Relaxed point defects in Cu2GeO3 (Cc)

Each is one defect in a periodic cell, named by the atoms that it adds and removes. Nearby atoms may have rearranged, and its site needn't be the most stable one. Unless it was free, the lattice is the bulk crystal's, which may come from another functional.

Cu in place of one O atom (Cu25Ge12O35, charge +1), loosely relaxed in r2SCAN:
72
Lattice="-6.5816 -5.3235 -5.1159 -6.5816 5.3235 -5.1159 3.294 0 -10.2107" pbc="T T T"
Ge -8.436 0.942 -18.027
O -8.028 0.538 -16.215
O -5.051 -1.006 -15.885
O -5.373 3.088 -15.616
Ge -8.815 -0.781 -15.313
Cu -6.654 1.566 -15.254
Cu -3.377 -4.136 -14.906
Cu -3.286 3.394 -14.735
Cu -5.776 -2.129 -14.581
O -3.329 -0.727 -13.676
O -8.829 -0.37 -13.581
O -6.038 0.818 -13.425
O -3.331 2.026 -13.439
O -0.7 -2.998 -12.973
Ge -4.34 0.631 -13.009
O -6.192 -2.842 -12.917
Ge -9.776 1.022 -12.849
Cu -3.988 -2.981 -12.69
Cu -1.818 -1.447 -12.513
Cu -7.442 -1.257 -12.517
Cu -6.61 2.038 -12.088
Cu -1.025 2.2 -11.972
Cu -3.786 3.143 -12.044
O -4.119 0.362 -11.216
O -9.644 0.524 -11.101
O 1.463 0.573 -11.065
O -4.114 -2.389 -10.738
O -6.762 -0.746 -10.725
O -1.314 -0.611 -10.745
O -3.973 4.479 -10.746
Cu -4.825 -4.23 -10.553
O -6.834 2.925 -10.443
Ge -5.048 -0.947 -10.336
Ge -10.62 -0.772 -10.276
Ge 0.399 -0.679 -10.314
O -1.407 2.99 -10.319
Cu -2.771 1.43 -10.175
Cu -8.14 1.302 -10.035
Cu -4.758 3.159 -9.553
Cu -7.499 -1.912 -9.467
Cu -1.963 -1.947 -9.55
O -4.867 -0.435 -8.592
O 0.551 -0.263 -8.551
O -4.786 -4.407 -8.495
O -10.553 -0.357 -8.527
O -7.589 0.83 -8.157
O -2.177 0.919 -8.219
O -2.152 -2.887 -7.936
O -7.642 -2.84 -7.884
Cu 2.473 -0.019 -7.902
O -5.023 2.367 -7.856
Ge -5.875 0.826 -7.74
Ge -0.499 0.952 -7.689
Cu -3.417 -1.287 -7.522
Cu -9.097 -1.071 -7.477
Cu -6.281 3.872 -7.453
Cu -5.507 -3.192 -7.253
Cu -8.325 2.147 -7.007
Cu -2.855 2.143 -6.957
O -5.709 0.327 -5.996
O -0.226 0.418 -5.986
O -2.86 -0.933 -5.609
O -5.755 4.726 -5.629
O -5.727 -2.538 -5.502
Ge -6.635 -1.051 -5.269
O -3.25 2.995 -5.347
Ge -1.159 -0.888 -5.149
Cu -4.355 1.299 -4.896
Cu -3.517 -2.137 -4.331
O -1.04 -0.394 -3.401
O -3.66 1.011 -3.051
Ge -1.951 0.979 -2.626

Cu in place of one O atom (Cu25Ge12O35, charge -1), loosely relaxed in r2SCAN:
72
Lattice="-6.5816 -5.3235 -5.1159 -6.5816 5.3235 -5.1159 3.294 0 -10.2107" pbc="T T T"
Ge -8.138 1.004 -17.943
O -7.934 0.456 -16.221
O -5.124 -0.882 -15.896
O -5.215 2.928 -15.622
Ge -8.87 -0.866 -15.387
Ge -3.427 -0.885 -15.413
Cu -6.459 1.299 -15.194
Cu -3.793 -4.099 -15.067
Cu -5.809 -2.089 -14.621
Cu -3.056 3.245 -14.607
O -3.276 -0.43 -13.651
O -8.832 -0.482 -13.63
O -5.905 0.829 -13.33
O -3.269 -4.169 -13.176
Ge -9.855 1.067 -13.117
O -6.102 -2.918 -12.972
O -3.312 2.369 -12.99
O -0.639 -2.821 -12.949
Ge -4.225 0.874 -12.81
Cu -4.676 3.85 -12.685
Cu -1.985 -1.295 -12.415
Cu -7.515 -1.052 -12.392
Cu -4.272 -2.86 -12.078
Cu -6.581 2.076 -12.053
Cu -1.128 2.107 -12.089
O -9.682 0.538 -11.25
O 1.39 0.482 -11.157
O -4.109 0.456 -11.061
O -3.959 4.434 -10.874
O -6.662 -0.855 -10.731
O -1.214 -0.898 -10.625
Ge -4.914 -1.113 -10.421
Ge -10.627 -0.729 -10.395
O -6.919 2.892 -10.373
O -1.374 2.956 -10.446
Ge 0.526 -0.862 -10.345
Cu -8.292 1.306 -10.097
Cu -2.694 1.39 -10.069
Cu -5.188 -4.689 -10.012
Cu -3.579 -2.93 -9.873
Cu -4.747 3.07 -9.784
Cu -7.441 -2.017 -9.515
Cu -1.568 -1.978 -9.116
O -4.928 -0.558 -8.593
O 0.596 -0.4 -8.574
O -10.503 -0.29 -8.607
O -7.611 0.79 -8.279
O -2.084 0.943 -8.202
O -4.997 2.263 -8.06
O -5.126 -4.744 -7.987
O -7.811 -2.889 -7.923
Ge -5.897 0.768 -7.845
Ge -0.397 0.887 -7.725
Cu -5.695 4.064 -7.697
Cu -3.541 -1.561 -7.622
Cu -9.087 -1.282 -7.591
O -1.999 -2.852 -7.535
Cu -8.285 2.037 -7.047
Cu -5.653 -3.371 -6.852
Cu -2.772 2.172 -6.947
O -0.271 0.305 -6.023
O -5.794 0.43 -6.046
O -2.997 -0.833 -5.729
O -5.781 4.532 -5.61
O -5.774 -2.358 -5.302
O -3.197 3.045 -5.348
Ge -1.317 -0.964 -5.205
Cu -4.421 1.463 -5.022
Cu -3.664 -2.037 -4.426
O -1.162 -0.451 -3.477
O -3.787 0.87 -3.144
Ge -2.073 0.897 -2.724

Cu in place of one O atom (Cu25Ge12O35, charge -3), relaxed in r2SCAN:
72
Lattice="-6.5816 -5.3235 -5.1159 -6.5816 5.3235 -5.1159 3.294 0 -10.2107" pbc="T T T"
O -9.902 0.136 -18.578
Ge -8.418 1.037 -17.948
O -7.836 0.289 -16.325
O -5.145 -0.958 -15.855
O -5.33 3.001 -15.675
Ge -8.788 -0.927 -15.401
Ge -3.461 -0.843 -15.344
Cu -6.583 1.39 -15.25
Cu -3.378 -4 -14.998
Cu -2.991 3.278 -14.662
Cu -5.83 -2.121 -14.533
O -8.787 -0.43 -13.677
O -3.288 -0.452 -13.605
O -5.886 0.928 -13.396
Ge -9.838 1.201 -13.299
O -0.588 -2.941 -13.038
O -3.29 2.354 -13.05
O -6.017 -3.028 -12.908
Ge -4.219 0.875 -12.81
Cu -4.626 3.923 -12.763
Cu -4.093 -3.25 -12.592
Cu -7.517 -0.871 -12.38
Cu -1.125 2.144 -12.09
Cu -6.578 2.16 -12.112
Cu -2.187 -2.003 -11.928
O -9.702 0.634 -11.363
O -4.169 0.457 -11.057
O 1.415 0.578 -11.108
O -3.876 4.257 -10.884
O -1.259 -0.672 -10.751
O -6.676 -0.794 -10.729
O -9.722 -2.172 -10.477
Ge 0.476 -0.763 -10.387
Ge -10.59 -0.613 -10.413
O -6.936 2.887 -10.382
O -1.336 2.857 -10.366
Ge -4.948 -1.128 -10.272
Cu -3.635 -2.998 -10.245
Cu -8.276 1.245 -10.173
Cu -5.089 -4.946 -10.069
Cu -2.694 1.286 -10.089
Cu -4.688 3.013 -9.709
Cu -7.561 -1.893 -9.501
Cu -1.721 -1.881 -9.317
O -10.501 -0.181 -8.666
O 0.472 -0.44 -8.587
O -4.999 -0.45 -8.477
O -7.657 0.824 -8.288
O -2.11 0.978 -8.163
O -5.119 -4.601 -8.112
O -5.066 2.355 -7.965
O -7.757 -2.822 -7.895
Ge -5.976 0.869 -7.753
Cu -5.654 4.222 -7.79
O -1.992 -2.754 -7.677
Ge -0.43 0.852 -7.675
Cu -3.553 -1.46 -7.597
Cu -9.156 -1.024 -7.525
Cu -8.491 2.077 -7.13
Cu -5.665 -3.19 -7.041
Cu -2.754 2.231 -6.924
O -0.3 0.282 -5.98
O -5.883 0.52 -5.958
O -3.003 -0.819 -5.694
O -5.711 4.519 -5.741
O -5.805 -2.308 -5.39
Ge -1.334 -0.974 -5.136
Cu -4.428 1.576 -5.017
Cu -3.629 -2.062 -4.423
O -1.17 -0.408 -3.429
O -3.725 0.991 -3.189
Ge -2.044 0.982 -2.674

Cu in place of one Ge atom (Cu25Ge11O36, charge -3), loosely relaxed in r2SCAN:
72
Lattice="-6.5816 -5.3235 -5.1159 -6.5816 5.3235 -5.1159 3.294 0 -10.2107" pbc="T T T"
Cu -8.257 1.185 -18.151
O -8.057 0.637 -16.026
O -5.131 -0.805 -15.804
O -5.189 2.913 -15.572
Ge -3.423 -0.833 -15.388
Ge -8.893 -0.741 -15.375
Cu -6.534 1.447 -15.261
Cu -3.384 -3.566 -14.658
Cu -2.993 3.1 -14.734
Cu -5.819 -2.13 -14.647
O -3.241 -0.447 -13.63
O -8.879 -0.515 -13.542
O -5.915 0.842 -13.333
O -3.559 -4.727 -13.244
O -6.25 -3.029 -13.068
O -3.32 2.332 -13.039
Ge -9.767 0.874 -12.801
Ge -4.236 0.853 -12.821
Cu -4.134 4.141 -12.79
Cu -1.887 -1.708 -12.69
Cu -7.481 -1.529 -12.622
Cu -6.655 2.041 -12.091
Cu -1.1 2.262 -12.083
Cu -3.86 -3.391 -11.999
O -4.092 0.404 -11.066
O 1.363 0.404 -11.07
O -9.657 0.457 -11.054
O -1.273 -0.896 -10.851
O -6.756 -0.904 -10.806
O -4.018 4.437 -10.731
O -6.955 2.962 -10.483
O -4.16 -2.414 -10.427
O -1.46 3.024 -10.407
Ge -5.077 -0.92 -10.292
Ge 0.413 -0.938 -10.334
Ge -10.513 -0.956 -10.244
Cu -5.475 -4.026 -10.135
Cu -2.682 1.488 -10.091
Cu -8.289 1.478 -10.047
Cu -1.98 -2.217 -9.668
Cu -7.451 -2.114 -9.516
Cu -4.682 3.207 -9.522
O 0.455 -0.595 -8.551
O -10.497 -0.539 -8.554
O -4.942 -0.456 -8.541
O -4.839 -4.511 -8.295
O -7.601 0.734 -8.272
O -2.187 0.659 -8.263
O -2.225 -2.987 -7.927
O -5.012 2.34 -7.923
O -7.669 -2.908 -7.839
Ge -0.475 0.743 -7.803
Ge -5.931 0.855 -7.758
Cu -3.368 -1.344 -7.653
Cu -6.313 3.95 -7.568
Cu -9.197 -0.987 -7.327
Cu -5.565 -3.184 -7.192
Cu -2.826 2.028 -7.097
Cu -8.333 2.091 -7.1
O -0.331 0.396 -6.025
O -5.775 0.488 -5.985
O -5.573 4.3 -5.778
O -2.991 -0.718 -5.727
O -5.828 -2.295 -5.563
O -2.928 2.932 -5.46
Ge -1.31 -0.878 -5.174
Cu -4.234 1.338 -5.013
Cu -3.502 -2.001 -4.427
O -1.093 -0.357 -3.449
O -3.697 1.026 -3.117
O -3.576 -2.812 -2.815
Ge -2.033 0.949 -2.558

Cu in place of one Ge atom (Cu25Ge11O36, charge -2, atomic moments summing to 1 μB), loosely relaxed in r2SCAN:
72
Lattice="-6.5816 -5.3235 -5.1159 -6.5816 5.3235 -5.1159 3.294 0 -10.2107" pbc="T T T"
Cu -8.255 1.097 -18.153
O -8.058 0.623 -16.075
O -5.118 -0.849 -15.809
O -5.207 2.916 -15.596
Ge -8.898 -0.752 -15.389
Ge -3.413 -0.819 -15.391
Cu -6.551 1.437 -15.261
Cu -3.407 -3.575 -14.664
Cu -3.005 3.103 -14.736
Cu -5.806 -2.126 -14.619
O -8.859 -0.492 -13.568
O -3.244 -0.458 -13.624
O -5.918 0.859 -13.347
O -3.529 -4.736 -13.239
O -6.234 -3.022 -13.047
O -0.369 -2.863 -13.038
O -3.318 2.335 -13.044
Ge -9.767 0.881 -12.822
Ge -4.238 0.859 -12.831
Cu -4.159 4.135 -12.779
Cu -1.883 -1.687 -12.659
Cu -7.473 -1.499 -12.614
Cu -6.661 2.039 -12.089
Cu -1.09 2.232 -12.057
Cu -3.89 -3.386 -12.019
O -4.09 0.399 -11.078
O 1.38 0.427 -11.067
O -9.657 0.453 -11.076
O -1.259 -0.891 -10.85
O -6.747 -0.915 -10.802
O -4.024 4.45 -10.74
O -6.972 2.941 -10.474
O -4.153 -2.424 -10.445
O -1.456 3.019 -10.4
Ge -10.522 -0.943 -10.259
Ge -5.065 -0.924 -10.297
Ge 0.432 -0.918 -10.337
Cu -5.47 -4.03 -10.124
Cu -8.27 1.42 -10.056
Cu -2.696 1.485 -10.09
Cu -1.965 -2.187 -9.647
Cu -7.44 -2.106 -9.504
Cu -4.693 3.221 -9.529
O 0.47 -0.57 -8.557
O -10.498 -0.502 -8.565
O -4.932 -0.455 -8.547
O -4.851 -4.502 -8.279
O -7.598 0.736 -8.257
O -2.182 0.675 -8.254
O -2.228 -2.975 -7.93
O -5.012 2.352 -7.928
O -7.676 -2.896 -7.834
Ge -0.471 0.753 -7.801
Ge -5.92 0.86 -7.767
Cu -3.359 -1.326 -7.635
Cu -6.311 3.955 -7.572
Cu -9.189 -1.002 -7.341
Cu -5.572 -3.178 -7.164
Cu -2.82 2.032 -7.082
Cu -8.367 2.102 -7.128
O -0.316 0.389 -6.028
O -5.778 0.499 -5.991
O -5.591 4.316 -5.768
O -2.979 -0.734 -5.7
O -5.808 -2.293 -5.525
O -2.939 2.94 -5.445
Ge -1.29 -0.878 -5.175
Cu -4.234 1.332 -5.009
Cu -3.509 -2.026 -4.43
O -1.1 -0.364 -3.447
O -3.701 1.013 -3.11
Ge -2.029 0.953 -2.565

Ge in place of one O atom (Cu24Ge13O35, charge +2), loosely relaxed in r2SCAN:
72
Lattice="-6.5816 -5.3235 -5.1159 -6.5816 5.3235 -5.1159 3.294 0 -10.2107" pbc="T T T"
Ge -7.986 0.825 -17.967
O -7.847 0.396 -16.174
O -5.118 -0.738 -15.835
Cu -4.067 -3.655 -15.524
O -5.272 2.962 -15.473
Ge -8.854 -0.892 -15.414
Cu -6.412 1.315 -15.205
Cu -5.886 -2.014 -14.676
Cu -3.096 3.382 -14.535
O -8.801 -0.471 -13.66
Ge -3.667 -4.895 -13.593
O -3.304 -0.487 -13.629
O -5.986 0.718 -13.304
O -6.298 -2.901 -13.075
O -3.438 2.349 -12.987
O -0.54 -2.932 -12.89
Ge -9.722 0.897 -12.887
Ge -4.292 0.819 -12.814
Cu -1.942 -1.566 -12.721
Cu -4.257 -2.862 -12.605
Cu -4.802 3.864 -12.588
Cu -7.418 -1.267 -12.497
Cu -6.665 2.035 -12.13
Cu -1.177 2.03 -12.12
O 1.249 0.349 -11.12
O -4.163 0.395 -11.065
O -9.538 0.463 -11.134
O -1.402 -0.875 -10.849
O -3.995 4.492 -10.792
O -4.135 -2.387 -10.661
O -6.785 -0.941 -10.658
Cu -4.664 -4.263 -10.484
O -6.761 2.931 -10.502
O -1.444 2.891 -10.472
Ge 0.264 -0.938 -10.288
Ge -5.076 -0.946 -10.243
Ge -10.405 -0.85 -10.246
Cu -8.107 1.311 -10.056
Cu -2.721 1.356 -10.109
Cu -2.056 -2.127 -9.595
Cu -4.695 3.238 -9.522
Cu -7.44 -2.156 -9.397
O 0.293 -0.51 -8.521
O -10.117 -0.388 -8.531
O -4.905 -0.449 -8.506
O -4.803 -4.445 -8.368
O -2.246 0.81 -8.209
O -7.484 1.019 -8.209
O -2.183 -2.956 -7.925
O -7.784 -3.087 -7.817
O -4.885 2.437 -7.841
Ge -5.801 0.934 -7.734
Ge -0.559 0.88 -7.712
Cu -3.43 -1.335 -7.504
Cu -8.985 -1.516 -7.407
Cu -6.108 4.084 -7.438
Cu -5.494 -3.148 -7.181
Cu -2.82 2.109 -6.98
Cu -8.188 2.173 -6.915
O -0.208 0.443 -5.991
O -5.711 0.494 -5.961
O -2.824 -0.966 -5.624
O -5.54 4.498 -5.579
O -5.919 -2.375 -5.506
O -3.007 2.926 -5.313
Ge -1.114 -0.909 -5.201
Ge -6.696 -0.813 -5.212
Cu -4.303 1.44 -4.951
Cu -3.453 -2.151 -4.324
O -1.039 -0.52 -3.425
O -3.82 0.746 -3.139
Ge -2.12 0.727 -2.688

Ge in place of one O atom (Cu24Ge13O35, charge -2), loosely relaxed in r2SCAN:
72
Lattice="-6.5816 -5.3235 -5.1159 -6.5816 5.3235 -5.1159 3.294 0 -10.2107" pbc="T T T"
O -9.794 0.335 -18.523
Ge -8.165 0.771 -18.008
O -7.91 0.318 -16.268
O -5.048 -0.994 -15.827
O -5.366 3.065 -15.63
Ge -8.889 -0.91 -15.347
Ge -3.374 -0.888 -15.285
Cu -6.621 1.476 -15.23
Cu -3.507 -3.923 -15.059
Cu -5.831 -2.136 -14.571
Cu -2.937 3.237 -14.624
O -8.796 -0.261 -13.68
O -3.222 -0.472 -13.537
O -5.86 0.877 -13.448
Ge -9.829 1.236 -13.086
O -0.839 -2.96 -13.02
O -6.365 -2.933 -12.971
O -3.283 2.356 -13.016
Ge -4.22 0.873 -12.805
Cu -4.604 3.94 -12.747
Cu -4.336 -3.401 -12.606
Cu -7.51 -1.256 -12.526
Cu -6.599 2.17 -12.237
Cu -2.315 -1.867 -12.036
Cu -1.067 2.164 -12.028
O -9.645 0.621 -11.268
O 1.529 0.587 -11.105
O -4.252 0.531 -11.035
O -1.209 -0.485 -10.789
O -3.968 4.25 -10.819
O -6.85 -0.601 -10.74
Ge -3.707 -2.879 -10.447
Ge -10.499 -0.721 -10.448
Ge 0.474 -0.676 -10.359
O -6.862 2.871 -10.431
Cu -5.152 -4.607 -10.344
O -1.391 2.904 -10.33
Ge -5.136 -0.953 -10.24
Cu -8.014 1.17 -10.213
Cu -2.697 1.303 -10.093
Cu -7.575 -1.926 -9.59
Cu -4.696 3.036 -9.586
Cu -1.827 -1.901 -9.503
O -10.321 -0.362 -8.66
O 0.548 -0.355 -8.559
O -5.054 -0.414 -8.445
O -4.993 -4.683 -8.211
O -2.239 0.707 -8.168
O -7.681 0.879 -8.172
O -7.573 -2.893 -7.979
O -5.055 2.373 -7.856
O -2.005 -2.743 -7.705
Ge -0.546 0.805 -7.68
Ge -5.991 0.899 -7.66
Cu -5.842 4.236 -7.701
Cu -3.488 -1.313 -7.584
Cu -8.935 -1.146 -7.488
Cu -5.573 -3.204 -7.13
Cu -8.398 2.143 -7.005
Cu -2.894 2.085 -7.038
O -0.401 0.281 -5.971
O -5.838 0.514 -5.884
O -5.643 4.494 -5.668
O -3.01 -0.887 -5.619
O -3.036 3.074 -5.455
O -5.724 -2.339 -5.422
Ge -1.325 -1.045 -5.118
Cu -4.342 1.477 -4.952
Cu -3.679 -2.128 -4.399
O -1.124 -0.476 -3.404
O -3.626 1.063 -3.145
Ge -1.94 0.964 -2.67

Ge in place of one O atom (Cu24Ge13O35, charge +1, atomic moments summing to 0.9 μB), loosely relaxed in r2SCAN:
72
Lattice="-6.5816 -5.3235 -5.1159 -6.5816 5.3235 -5.1159 3.294 0 -10.2107" pbc="T T T"
Ge -7.985 0.813 -17.931
O -7.803 0.399 -16.128
O -5.127 -0.748 -15.821
O -5.241 2.99 -15.504
Ge -8.844 -0.873 -15.383
Cu -6.364 1.346 -15.191
Cu -4.012 -3.638 -15.142
Cu -5.911 -2.007 -14.651
Cu -3.093 3.384 -14.475
O -3.274 -0.501 -13.655
O -8.817 -0.448 -13.634
Ge -3.684 -4.972 -13.339
O -5.956 0.716 -13.303
O -6.367 -2.908 -13.062
O -0.493 -2.971 -12.91
Ge -9.756 0.935 -12.903
O -3.412 2.314 -12.948
Cu -4.197 -2.766 -12.794
Cu -1.853 -1.541 -12.759
Ge -4.263 0.785 -12.81
Cu -7.469 -1.308 -12.5
Cu -4.844 3.77 -12.518
Cu -6.66 2.005 -12.111
Cu -1.155 2.046 -12.089
O -4.14 0.368 -11.061
O 1.333 0.417 -11.095
O -9.6 0.488 -11.148
O -1.338 -0.887 -10.877
O -4.197 -2.392 -10.814
Cu -4.566 -4.286 -10.654
O -6.811 -0.812 -10.693
O -4.001 4.462 -10.704
O -6.763 2.922 -10.49
O -1.467 2.895 -10.445
Ge -5.101 -0.966 -10.274
Ge 0.331 -0.885 -10.313
Ge -10.454 -0.838 -10.257
Cu -8.107 1.273 -10.079
Cu -2.748 1.374 -10.069
Cu -2.003 -2.12 -9.616
Cu -7.471 -2.089 -9.494
Cu -4.701 3.253 -9.428
O -4.789 -4.385 -8.497
O -4.917 -0.471 -8.53
O 0.273 -0.518 -8.536
O -10.139 -0.395 -8.538
O -2.282 0.775 -8.184
O -7.5 0.973 -8.217
O -2.157 -2.955 -7.951
O -7.735 -3.036 -7.909
O -4.914 2.409 -7.788
Ge -5.818 0.899 -7.734
Ge -0.586 0.856 -7.718
Cu -3.407 -1.336 -7.565
Cu -8.963 -1.491 -7.403
Cu -6.234 3.993 -7.396
Cu -5.523 -3.14 -7.287
Cu -2.841 2.091 -6.96
Cu -8.203 2.176 -6.956
O -0.236 0.421 -6
O -5.724 0.495 -5.957
O -2.83 -0.999 -5.654
O -5.917 -2.371 -5.617
O -5.589 4.493 -5.567
O -3.026 2.952 -5.316
Ge -1.13 -0.922 -5.193
Ge -6.693 -0.842 -5.237
Cu -4.357 1.466 -4.889
Cu -3.446 -2.189 -4.355
O -1.064 -0.514 -3.42
O -3.772 0.785 -3.109
Ge -2.068 0.79 -2.658

Ge in place of one O atom (Cu24Ge13O35, charge -1, atomic moments summing to 0.9 μB), loosely relaxed in r2SCAN:
72
Lattice="-6.5816 -5.3235 -5.1159 -6.5816 5.3235 -5.1159 3.294 0 -10.2107" pbc="T T T"
O -9.825 0.383 -18.482
Ge -8.167 0.785 -18.019
O -7.914 0.326 -16.278
O -5.049 -1.003 -15.823
O -5.378 3.035 -15.631
Ge -8.881 -0.916 -15.376
Ge -3.371 -0.885 -15.298
Cu -6.581 1.399 -15.236
Cu -3.492 -3.945 -15.07
Cu -5.832 -2.132 -14.556
Cu -2.961 3.239 -14.632
O -8.799 -0.285 -13.696
O -3.23 -0.461 -13.551
O -5.871 0.893 -13.417
Ge -9.821 1.178 -13.076
O -0.852 -2.941 -13.017
O -3.288 2.369 -13.016
O -6.329 -2.927 -12.934
Ge -4.215 0.881 -12.809
Cu -4.607 3.947 -12.753
Cu -4.324 -3.305 -12.657
Cu -7.488 -1.205 -12.519
Cu -6.605 2.156 -12.183
Cu -2.349 -1.846 -12.039
Cu -1.056 2.152 -12.022
O -9.634 0.596 -11.277
O 1.514 0.573 -11.115
O -4.247 0.527 -11.034
O -1.233 -0.567 -10.77
O -3.97 4.277 -10.823
O -6.855 -0.595 -10.729
Ge -3.742 -2.876 -10.441
Ge -10.508 -0.738 -10.444
Ge 0.477 -0.699 -10.374
O -6.87 2.88 -10.43
Cu -5.162 -4.656 -10.255
O -1.382 2.898 -10.33
Ge -5.137 -0.944 -10.242
Cu -8.035 1.169 -10.194
Cu -2.702 1.319 -10.098
Cu -7.579 -1.921 -9.58
Cu -4.691 3.057 -9.583
Cu -1.805 -1.898 -9.462
O -10.331 -0.349 -8.667
O 0.54 -0.357 -8.574
O -5.045 -0.405 -8.452
O -4.989 -4.677 -8.182
O -2.233 0.718 -8.178
O -7.667 0.881 -8.189
O -7.576 -2.877 -7.973
O -5.046 2.385 -7.863
O -2.008 -2.787 -7.772
Ge -0.541 0.817 -7.699
Ge -5.979 0.91 -7.663
Cu -5.856 4.233 -7.689
Cu -3.513 -1.363 -7.603
Cu -8.937 -1.107 -7.484
Cu -5.576 -3.197 -7.115
Cu -8.396 2.132 -7.016
Cu -2.876 2.085 -7.032
O -0.358 0.291 -5.99
O -5.831 0.514 -5.892
O -2.99 -0.916 -5.657
O -5.656 4.511 -5.661
O -5.722 -2.343 -5.414
O -3.045 3.058 -5.446
Ge -1.311 -1.021 -5.135
Cu -4.359 1.473 -4.938
Cu -3.67 -2.127 -4.405
O -1.11 -0.455 -3.424
O -3.628 1.052 -3.138
Ge -1.937 0.975 -2.681

Ge in place of one Cu atom (Cu23Ge13O36, charge +1), relaxed in r2SCAN:
72
Lattice="-6.5816 -5.3235 -5.1159 -6.5816 5.3235 -5.1159 3.294 0 -10.2107" pbc="T T T"
Ge -8.13 0.9 -17.891
O -7.994 0.453 -16.152
O -5.159 -0.748 -15.847
O -5.223 2.908 -15.56
Ge -8.962 -0.879 -15.374
Cu -3.412 -4.245 -15.248
Cu -6.468 1.296 -15.197
Cu -5.967 -2.017 -14.676
Cu -3.083 3.251 -14.63
O -3.138 -0.123 -13.814
O -8.816 -0.438 -13.624
O -5.916 0.847 -13.305
O -3.313 -4.391 -13.102
O -6.044 -3.039 -13.022
O -0.722 -2.9 -12.988
Ge -4.218 0.964 -12.857
O -3.328 2.486 -12.922
Ge -4.066 -2.64 -12.8
Ge -9.733 0.904 -12.811
Cu -1.751 -1.104 -12.742
Cu -7.401 -1.241 -12.56
Cu -4.673 3.938 -12.589
Cu -1.138 2.082 -12.053
Cu -6.598 2.064 -12.038
O -4.041 0.331 -11.159
O -9.631 0.437 -11.061
O 1.399 0.411 -11.055
O -4.236 -2.545 -10.82
O -6.728 -0.929 -10.771
O -1.27 -0.927 -10.765
O -4.075 4.568 -10.738
Ge -5.015 -0.99 -10.376
O -6.91 2.896 -10.392
O -1.433 2.961 -10.41
Ge -10.608 -0.865 -10.263
Ge 0.432 -0.921 -10.301
Cu -5.29 -4.149 -10.158
Cu -2.69 1.325 -10.1
Cu -8.228 1.348 -10.017
Cu -4.733 3.239 -9.572
Cu -7.443 -2.125 -9.514
Cu -1.885 -2.132 -9.462
O -4.867 -0.514 -8.639
O 0.521 -0.483 -8.536
O -10.508 -0.426 -8.502
O -4.824 -4.378 -8.227
O -7.56 0.786 -8.219
O -2.125 0.869 -8.212
O -4.963 2.337 -7.954
O -7.792 -2.93 -7.872
O -2.174 -2.962 -7.831
Ge -5.839 0.813 -7.838
Ge -0.446 0.806 -7.71
Cu -9.038 -1.358 -7.492
Cu -3.469 -1.371 -7.547
Cu -6.262 3.839 -7.529
Cu -5.541 -3.15 -7.007
Cu -8.197 2.052 -6.977
Cu -2.799 2.114 -6.968
O -5.668 0.371 -6.101
O -0.288 0.365 -5.973
O -2.93 -0.896 -5.66
O -5.728 4.558 -5.649
O -5.907 -2.372 -5.351
O -3.142 2.949 -5.324
Ge -6.735 -0.819 -5.248
Ge -1.249 -0.931 -5.14
Cu -4.363 1.369 -4.953
Cu -3.647 -2.13 -4.44
O -1.089 -0.445 -3.4
O -3.763 0.789 -3.058
Ge -2.057 0.861 -2.591
